Relaxed surfaces of Sr4Al6O12Se (I-43m)

Miller indices refer to the conventional cell with roughly a = 9.4 Å. A slab's termination, or an adsorbate's site, needn't be the most stable one. Unless it was free, the lattice is the bulk crystal's, which may come from another functional.

A (110) slab (12 Al, 24 O, 2 Se and 8 Sr atoms), relaxed in r2SCAN with the first 17 atoms held:
46
Lattice="8.0696 0 0 -2.6899 7.6081 0 0 0 26.9304" pbc="T T F"
Al 4.035 0 10.994
Al -1.345 3.804 10.994
O 3.473 1.498 11.695
O 0.254 3.773 11.695
Sr 4.347 6.148 11.759
O 5.634 3.475 12.318
O 2.944 4.164 12.265
O 1.398 6.47 12.318
Al 4.035 2.853 12.642
Al 1.345 4.755 12.642
Se 0 0 14.289
Sr 3.098 0 14.289
O 4.088 2.276 14.289
Sr -1.033 2.921 14.289
O 0.783 4.613 14.289
Al 4.035 2.853 15.936
Al 1.345 4.755 15.936
O 5.722 1.07 7.744
Sr 5.917 3.629 7.715
O -0.898 5.751 7.744
Sr 1.449 6.788 7.715
Se 2.966 4.195 8.281
Al 6.614 0.919 9.217
Al -1.338 6.542 9.217
O 0.172 0.243 9.397
O 6.891 2.614 9.734
O 0.168 7.368 9.734
Sr 1.553 2.196 10.115
O 5.668 0.001 10.408
O -1.889 5.344 10.408
O 5.569 3.63 16.294
O 1.566 6.46 16.294
O 2.854 4.037 16.432
Sr 4.279 6.051 16.529
O 3.601 1.51 16.985
O 0.223 3.898 16.985
Al 6.661 3.944 17.628
Al 1.498 7.595 17.628
O 6.104 5.516 18.202
O 3.166 7.594 18.202
Sr 1.821 2.576 18.26
Al 6.889 1.125 18.877
O 6.705 2.785 18.927
Al -1.236 6.87 18.877
O 0.39 7.25 18.927
O 0.447 0.632 19.132

A (100) slab (18 Al, 36 O, 3 Se and 12 Sr atoms), relaxed in r2SCAN:
69
Lattice="9.318 0 0 0 9.318 0 0 0 29.377" pbc="T T F"
Sr 7.597 1.742 8.274
Sr 1.721 7.576 8.274
O 7.768 3.797 8.773
O 1.55 5.521 8.773
O 5.301 1.333 8.917
O 4.017 7.985 8.917
O 3.004 3.142 9.736
O 6.314 6.176 9.736
Al 4.659 0 9.793
Se 0 0 10.022
Al 4.56 2.537 10.027
Al 6.988 4.59 10.049
Al 2.33 4.728 10.049
Al 4.758 6.781 10.027
O 5.779 3.468 10.76
O 3.539 5.85 10.76
O 4.054 1.106 11.145
O 5.264 8.212 11.145
O 1.469 4.352 11.568
O 7.849 4.966 11.568
Sr 1.659 1.936 11.671
Sr 7.659 7.382 11.671
Al 4.659 0 12.434
Al 0 4.659 12.418
Sr 6.53 3.044 12.977
Sr 2.788 6.274 12.977
O 5.996 0.6 13.321
O 8.946 3.181 13.279
O 0.372 6.137 13.279
O 3.322 8.718 13.321
O 1.447 1.38 14.177
O 7.871 7.938 14.177
Al 2.38 0 14.688
Al 6.938 0 14.688
Al 0 2.227 14.688
Se 4.659 4.659 14.688
Al 0 7.091 14.688
O 7.871 1.38 15.2
O 1.447 7.938 15.2
O 3.322 0.6 16.056
O 0.372 3.181 16.098
O 8.946 6.137 16.098
O 5.996 8.718 16.056
Sr 2.788 3.044 16.4
Sr 6.53 6.274 16.4
Al 4.659 0 16.943
Al 0 4.659 16.959
Sr 7.659 1.936 17.706
Sr 1.659 7.382 17.706
O 7.849 4.352 17.809
O 1.469 4.966 17.809
O 5.264 1.106 18.232
O 4.054 8.212 18.232
O 3.539 3.468 18.617
O 5.779 5.85 18.617
Al 2.33 4.59 19.328
Al 6.988 4.728 19.328
Se 0 0 19.355
Al 4.758 2.537 19.35
Al 4.56 6.781 19.35
Al 4.659 0 19.584
O 6.314 3.142 19.641
O 3.004 6.176 19.641
O 4.017 1.333 20.46
O 5.301 7.985 20.46
O 1.55 3.797 20.604
O 7.768 5.521 20.604
Sr 1.721 1.742 21.103
Sr 7.597 7.576 21.103

A (211) slab (18 Al, 36 O, 3 Se and 12 Sr atoms), relaxed in r2SCAN with the first 25 atoms held:
69
Lattice="8.0696 0 0 0 13.1776 0 0 0 26.8121" pbc="T T F"
O 3.473 3.995 11.504
O 3.473 9.183 11.504
O 4.088 6.589 12.282
Sr 1.657 2.529 12.35
Sr 1.657 10.648 12.35
O 6.778 1.971 12.673
O 6.778 11.207 12.673
Al 4.035 4.942 12.859
Sr 7.037 6.589 12.927
Al 4.035 8.236 12.859
O 5.634 4.618 13.481
O 5.634 8.56 13.481
Se 2.69 0 13.81
Sr 5.788 0 13.81
Al 6.725 3.294 13.81
O 0.254 3.995 13.78
O 0.254 9.183 13.78
Al 6.725 9.883 13.81
O 2.944 4.565 14.17
O 2.944 8.613 14.17
O 0.783 6.589 14.619
Al 1.345 4.942 14.761
Al 1.345 8.236 14.761
O 6.162 2.594 15.308
O 6.162 10.584 15.308
O 0.383 2.869 7.87
O 1.653 0.161 8.422
Sr 6.87 4.272 8.649
Sr 6.491 8.761 8.68
Al 1.245 1.861 8.913
O 4.214 8.569 8.865
O 4.498 4.835 8.981
Sr 4.251 0.337 9.248
Al 1.452 12.001 9.394
O 2.893 2.252 9.497
O 2.951 11.288 9.786
Al 4.089 3.465 9.948
Sr 3.235 6.591 9.915
O 5.597 2.483 9.971
Se 0.073 6.762 10.043
Al 4.005 9.87 9.996
O 5.634 10.553 9.982
O 0.203 11.291 10.282
O 0.339 1.679 10.458
O 6.03 13.159 10.891
Al 6.743 1.596 10.965
Al 6.658 11.546 10.963
O 6.869 0.041 16.103
Sr 4.525 8.898 16.075
Sr 4.252 4.089 16.177
O 1.539 4.566 16.435
O 1.392 8.524 16.514
Sr 1.476 0.32 16.631
Al 6.794 11.557 16.637
Al 6.706 1.721 16.704
O 0.402 11.277 17.109
O 0.212 2.13 17.237
Se 5.569 6.516 17.208
Al 1.504 10.032 17.225
O 2.782 2.487 17.711
Al 1.249 3.44 17.783
Sr 0.412 6.306 17.789
O 3.066 10.361 17.787
O 5.534 1.921 17.958
O 5.739 11.216 17.97
Al 3.983 1.508 18.332
Al 4.149 11.575 18.265
O 3.425 13.078 18.54
O 0.848 4.491 19.034

A (321) slab (30 Al, 60 O, 5 Se and 20 Sr atoms), relaxed in r2SCAN with the first 44 atoms held:
115
Lattice="8.0696 0 0 -2.6899 20.1291 0 0 0 28.3811" pbc="T T F"
O 0.254 8.728 11.936
O 2.944 12.781 12.014
Sr -1.033 20.013 12.254
O 5.634 13.337 12.425
O 4.088 19.404 12.465
Al 6.725 8.986 12.587
Al 4.035 14.019 12.587
O 3.473 6.578 12.681
O 0.254 12.703 12.701
O 6.162 10.631 12.759
O 4.088 3.883 12.954
Al 4.035 2.157 13.21
Al -1.345 12.221 13.21
Se 0 17.254 13.21
Sr 3.098 17.254 13.21
Sr 7.037 3.761 13.588
Al 6.725 0.359 13.833
O 5.634 1.721 13.76
Al 4.035 5.392 13.833
Sr 1.657 7.857 13.788
O 0.254 1.053 13.935
O 6.778 8.344 14.211
O 3.473 14.423 14.191
O 2.944 1.539 14.426
O 5.634 5.592 14.505
Sr 1.657 12.824 14.744
O 0.254 6.148 14.915
O -1.292 12.215 14.956
Al 1.345 1.797 15.078
Al 6.725 6.83 15.078
O 0.783 3.442 15.249
O 2.944 5.514 15.191
O 3.473 19.518 15.171
O 4.088 16.823 15.445
Al 1.345 5.032 15.7
Se 2.69 10.065 15.7
Sr 5.788 10.065 15.7
Al 4.035 15.097 15.7
Sr -1.033 16.702 16.078
O 5.634 14.662 16.25
Sr 4.347 0.668 16.279
Al -1.345 13.3 16.323
Al 4.035 18.332 16.323
O 0.254 13.993 16.425
O -0.896 18.46 7.934
O 0.383 1.101 8.255
Sr 1.605 18.439 8.682
Al -1.306 19.995 8.744
O 2.731 15.593 8.92
Sr 6.848 2.507 8.967
O 0.398 8.534 9.208
Al -1.436 17.447 9.214
O 4.515 2.703 9.443
O 2.956 0.097 9.517
Al 1.201 15.261 9.504
O 5.548 16.154 9.486
O 0.107 16.577 9.622
O 5.744 0.272 9.906
Sr 6.914 6.989 9.887
O 4.518 6.318 10.016
Al 3.92 16.182 10.057
O -2.219 18.958 10.14
Al 4.195 1.178 10.151
O 0.714 13.876 10.318
O 3.255 17.75 10.433
Sr 3.306 4.382 10.535
Al 1.221 9.251 10.521
O 1.566 10.989 10.585
Al 4.101 19.249 10.701
Se 0.172 4.386 10.947
O 2.841 8.698 11.063
Al 4.043 7.433 11.232
Sr 4.104 10.698 11.199
Al 1.333 12.527 11.307
Sr -1.218 15.106 11.4
O 5.513 8.375 11.52
O 4.067 15.493 11.68
O 3.561 1.323 11.779
O 1.388 1.103 16.663
O 6.196 7.228 16.735
Sr 4.558 5.348 17.012
O 2.944 14.525 16.978
O -2.429 18.473 16.997
O 1.36 4.894 17.494
Al 1.321 14.86 17.538
O 2.905 18.534 17.607
O 0.193 19.165 17.59
O 6.206 12.37 17.733
Al -1.446 19.783 17.662
O 0.76 16.472 17.802
O -1.103 9.657 17.952
Sr 0.238 2.493 18.18
Se 5.367 2.836 18.166
Al 6.776 7.914 18.218
Sr 1.448 9.56 18.298
Al 1.368 18.103 18.28
Al 1.485 6.249 18.446
O 0.345 7.452 18.659
Sr 4.61 14.038 18.725
Al -1.272 11.172 18.844
O 3.055 6.713 18.894
O 0.403 0.277 19.057
O 1.298 14.267 19.246
O 0.384 11.434 19.391
O 5.724 7.542 19.535
Al 4.099 7.81 19.643
Al 1.496 12.657 19.628
Sr 4.157 18.755 19.679
O 3.088 12.163 19.957
O 1.699 18.024 19.98
O 3.356 9.302 20.053
Al 4.108 10.832 20.217
O 5.738 11.113 20.209
Se 5.496 16.107 20.549
Sr 0.38 16.272 20.463

A (310) slab (24 Al, 48 O, 4 Se and 16 Sr atoms), relaxed in r2SCAN with the first 33 atoms held:
92
Lattice="9.318 0 0 -4.659 14.733 0 0 0 27.1626" pbc="T T F"
O 4.218 7.029 11.552
O 0.441 2.041 11.783
Sr 1.789 6.577 11.778
O 3.228 11.763 12.085
Al -2.329 13.26 12.12
Al 2.329 13.26 12.12
O 7.887 0.024 12.154
Sr 6.448 5.209 12.462
O 5.1 9.745 12.457
O -0.441 4.757 12.688
Al 0 0.737 12.857
Al 4.659 8.103 12.857
Sr -1.789 9.971 12.909
O -3.228 14.478 12.991
O -1.431 12.389 13.338
Se 4.659 2.947 13.593
O 6.09 7.401 13.569
O 1.431 13.225 13.617
O 3.228 8.237 13.848
O 1.431 6.148 14.196
Al 0 5.157 14.33
Sr 2.87 10.655 14.277
Al 0 12.523 14.33
O 8.877 1.136 14.498
Sr 6.448 0.684 14.724
O 0.441 10.881 14.729
O -1.431 5.869 15.032
Al -2.329 7.367 15.067
Al 2.329 7.367 15.067
O -1.431 8.864 15.101
O 0.441 3.852 15.404
Sr -2.87 14.049 15.409
O -0.441 13.597 15.635
O -2.638 10.036 8.217
O 6.302 3.133 8.25
Se 4.103 13.653 8.267
Sr -1.362 7.871 8.547
O -0.213 12.857 8.641
Al 4.821 2.516 8.711
O -1.225 5.627 8.662
O 3.226 3.12 8.839
Sr -2.527 12.34 8.775
Al 5.288 9.429 8.922
O 5.418 7.742 9.025
Al 7.018 4.44 9.23
Sr 1.892 11.67 9.18
Al 2.431 4.537 9.331
O 2.997 6.109 9.291
O 4.894 1.046 9.572
O 4.169 10.381 9.782
Sr 7.489 1.031 9.9
Al 4.596 6.505 9.912
Al -0.037 14.03 9.872
O 5.604 5.099 10.132
O 7.757 3.47 10.538
O 1.424 4.267 10.667
O 1.401 13.503 10.698
Se 0.255 9.045 10.911
O -1.463 14.147 10.9
Sr 2.801 1.762 11.216
O -3.2 11.983 11.282
Al -0.072 3.652 11.373
Al 4.639 11.045 11.351
Sr 2.843 4.158 15.68
Al -0.009 2.21 15.78
Al -0.014 9.585 15.787
O 1.41 8.581 15.982
O 3.222 6.55 16.348
O 1.498 1.642 16.496
O 6.185 7.137 16.585
Se 4.681 11.669 16.567
O 7.886 2.319 16.762
Sr 7.353 4.627 17.009
O 5.653 0.752 17.146
Al 4.68 6.65 17.331
Al -0.068 14.108 17.268
Sr 6.32 9.382 17.539
O -0.511 10.094 17.456
O 4.923 4.926 17.685
Al 2.498 1.392 17.834
O -1.638 14.541 17.933
Al 7.027 1.438 18.061
O 0.666 12.825 18.19
Sr 2.319 8.472 18.263
Al 0.522 11.152 18.326
O 3.22 2.806 18.439
Al 4.796 3.429 18.493
O 4.533 7.926 18.492
O 7.968 0.304 18.898
O 6.323 2.872 18.887
Sr 3.101 12.826 18.896
O 1.819 10.54 19.199

A (111) slab (24 Al, 48 O, 4 Se and 16 Sr atoms), relaxed in r2SCAN with the first 34 atoms held:
92
Lattice="13.1776 0 0 6.5888 11.4121 0 0 0 25.9004" pbc="T T F"
Se 13.178 7.608 11.422
O 11.207 3.475 11.677
O 15.148 3.475 11.677
O 8.613 7.968 11.677
O 17.742 7.968 11.677
O 10.584 11.381 11.677
O 15.772 11.381 11.677
Sr 6.589 3.804 11.83
O 6.589 0.809 12.205
O 3.995 5.302 12.205
O 9.183 5.302 12.205
Al 4.942 0.951 12.767
Al 8.236 0.951 12.767
O 4.618 2.666 12.821
O 8.56 2.666 12.821
Al 3.294 3.804 12.767
Al 9.883 3.804 12.767
O 6.589 6.08 12.821
Al 4.942 6.657 12.767
Al 8.236 6.657 12.767
Sr 13.178 2.921 13.08
Sr 9.118 9.952 13.08
Sr 17.237 9.952 13.08
Se 0 0 14.112
O 4.565 0.36 14.367
O 8.613 0.36 14.367
O 2.594 3.773 14.367
O 10.584 3.773 14.367
O 4.618 7.279 14.367
O 8.56 7.279 14.367
Sr 13.178 7.608 14.52
O 13.178 4.613 14.895
O 10.584 9.106 14.895
O 15.772 9.106 14.895
Sr 4.078 2.355 8.173
Sr 9.099 2.355 8.173
Sr 6.589 6.703 8.173
Se 6.589 3.804 8.818
O 4.712 0.166 8.953
O 8.466 0.166 8.953
O 2.5 3.997 8.953
O 10.678 3.997 8.953
O 4.377 7.249 8.953
O 8.801 7.249 8.953
Sr 0 0 9.646
O 2.334 1.348 9.621
O 10.844 1.348 9.621
O 6.589 8.717 9.621
Al 11.495 2.923 10.029
Al 14.86 2.923 10.029
Al 8.279 8.493 10.029
Al 18.076 8.493 10.029
Al 9.962 11.408 10.029
Al 16.394 11.408 10.029
O 13.178 2.505 10.089
Sr 10.496 6.06 10.142
Sr 15.859 6.06 10.142
O 8.759 10.159 10.089
O 17.597 10.159 10.089
Sr 13.178 10.705 10.142
O 11.226 6.482 15.329
O 15.129 6.482 15.329
O 13.178 9.861 15.329
Al 11.519 4.81 15.402
Al 14.836 4.81 15.402
Al 9.925 7.571 15.402
Al 16.43 7.571 15.402
Al 11.583 10.443 15.402
Al 14.772 10.443 15.402
Sr 4.256 2.457 15.555
Sr 8.922 2.457 15.555
Sr 6.589 6.498 15.555
Se 6.589 3.804 16.722
O 11.12 4.215 17.021
O 15.235 4.215 17.021
O 9.21 7.523 17.021
O 17.145 7.523 17.021
O 11.267 11.086 17.021
O 15.088 11.086 17.021
Sr 0 0 17.183
O 2.48 1.432 17.627
O 10.697 1.432 17.627
O 6.589 8.548 17.627
Al 11.622 2.845 17.759
Al 14.733 2.845 17.759
Al 8.275 8.642 17.759
Al 18.08 8.642 17.759
Al 9.831 11.336 17.759
Al 16.525 11.336 17.759
O 13.178 2.358 18.265
O 8.63 10.233 18.265
O 17.725 10.233 18.265

A (110) slab (24 Al, 48 O, 4 Se and 16 Sr atoms), relaxed in r2SCAN with the first 30 atoms held:
92
Lattice="8.0696 0 0 -2.6899 15.2162 0 0 0 28.5776" pbc="T T F"
O 2.944 0.329 12.318
O 1.398 4.942 12.318
O 2.944 7.248 12.265
O 5.634 7.937 12.318
O 4.088 12.55 12.318
O -2.435 14.856 12.265
Al 1.345 0.951 12.642
Al 1.345 6.657 12.642
Al 4.035 8.559 12.642
Al 4.035 14.265 12.642
Sr 4.347 0.883 14.289
O 1.398 1.528 14.289
Sr 0.408 3.804 14.289
Se 5.38 3.804 14.289
O 0.783 6.799 14.289
Sr -1.033 8.491 14.289
O 4.088 9.137 14.289
Se 0 11.412 14.289
Sr 3.098 11.412 14.289
O 3.473 14.408 14.289
Al 1.345 0.951 15.936
Al 1.345 6.657 15.936
Al 4.035 8.559 15.936
Al 4.035 14.265 15.936
O 2.944 0.329 16.26
O 1.398 4.942 16.26
O 2.944 7.248 16.313
O 5.634 7.937 16.26
O 4.088 12.55 16.26
O -2.435 14.856 16.313
Sr 3.261 0.298 7.602
O 3.534 2.548 7.606
Sr 4.003 12.661 7.804
O 1.797 13.272 7.768
Se -2.132 14.589 8.612
Al 3.996 2.768 9.22
Al 1.362 12.5 9.254
O 0.196 11.155 9.415
O 5.626 3.42 9.62
Al -1.3 10.42 9.628
O 4.266 1.062 9.714
O 0.292 4.183 9.703
Al 6.765 4.643 9.711
O -1.157 8.76 9.716
O 2.831 11.556 9.66
Sr 7.012 1.388 10.216
O 5.493 11.362 10.156
O 3.038 3.651 10.427
O 6.145 6.076 10.357
Sr 1.563 9.237 10.396
O 0.975 13.582 10.538
Al 1.398 3.757 10.974
Al 6.719 7.579 10.999
Al 3.949 11.42 10.998
Al 1.397 15.2 11.041
Sr -1.088 13.073 11.596
O 0.735 2.315 11.725
O 0.253 7.657 11.709
O 3.441 9.922 11.732
O 5.653 0.091 11.793
Sr 4.247 5.163 11.808
O 5.653 0.091 16.785
Sr 4.247 5.163 16.769
O 3.441 9.922 16.846
O 0.735 2.315 16.853
O 0.253 7.657 16.869
Sr -1.088 13.073 16.982
Al 1.397 15.2 17.537
Al 1.398 3.757 17.604
Al 6.719 7.579 17.578
Al 3.949 11.42 17.58
O 0.975 13.582 18.039
O 3.038 3.651 18.15
O 6.145 6.076 18.221
Sr 1.563 9.237 18.182
Sr 7.012 1.388 18.362
O 5.493 11.362 18.422
O 4.266 1.062 18.864
O 0.292 4.183 18.874
Al 6.765 4.643 18.866
O -1.157 8.76 18.861
Al -1.3 10.42 18.95
O 2.831 11.556 18.917
O 5.626 3.42 18.958
O 0.196 11.155 19.163
Al 1.362 12.5 19.324
Al 3.996 2.768 19.357
Se -2.132 14.589 19.966
Sr 4.003 12.661 20.774
O 1.797 13.272 20.809
Sr 3.261 0.298 20.976
O 3.534 2.548 20.972
